Relaxed structures: P-6m2 TaN(11-20) on R-3c Fe2O3(0001)

3 cells of TaN(11-20) on 2 of Fe2O3(0001), with [1-100] along [1-210]; the film is strained by +0.1% and −1.6% in the plane and +0.6% along its normal. The learned potential PET-MAD placed the film on the substrate, for up to three pairs of terminations. DFT then relaxed up to 6 Å on each side of the interface, with the rest of the substrate held and the rest of the film rigid, and the same atoms of each slab alone.

The strained slab of P-6m2 TaN(11-20) alone (24 N and 24 Ta atoms), relaxed in r2SCAN+rVV10:
48
Lattice="4.9925 0 0 0 8.6473 0 0 0 24" pbc="T T F"
Ta 1.168 0.04 6.921
Ta 1.168 2.923 6.921
Ta 1.168 5.805 6.921
N 2.619 1.481 6.987
N 2.619 4.364 6.987
N 2.619 7.246 6.988
Ta 3.557 0.04 8.291
N 0.225 1.481 8.294
Ta 3.557 2.922 8.291
N 0.225 4.364 8.294
Ta 3.557 5.805 8.291
N 0.225 7.246 8.294
Ta 1.069 0.04 9.79
N 2.747 1.481 9.796
Ta 1.069 2.923 9.79
N 2.747 4.364 9.796
Ta 1.069 5.805 9.79
N 2.747 7.246 9.796
Ta 3.571 0.04 11.256
N 0.243 1.481 11.265
Ta 3.571 2.922 11.256
N 0.243 4.364 11.265
Ta 3.571 5.805 11.256
N 0.243 7.246 11.265
Ta 1.076 0.041 12.741
N 2.734 1.48 12.735
Ta 1.076 2.923 12.741
N 2.734 4.363 12.735
Ta 1.076 5.806 12.741
N 2.734 7.245 12.735
Ta 3.574 0.04 14.201
N 0.247 1.48 14.182
Ta 3.574 2.922 14.201
N 0.247 4.362 14.182
Ta 3.574 5.805 14.201
N 0.247 7.245 14.182
Ta 1.064 0.042 15.716
N 2.743 1.48 15.697
Ta 1.064 2.924 15.716
N 2.743 4.362 15.697
Ta 1.064 5.807 15.716
N 2.743 7.245 15.697
N 0.165 1.482 17.01
N 0.165 4.364 17.01
N 0.165 7.247 17.01
Ta 3.686 0.042 17.061
Ta 3.686 2.924 17.061
Ta 3.686 5.807 17.061
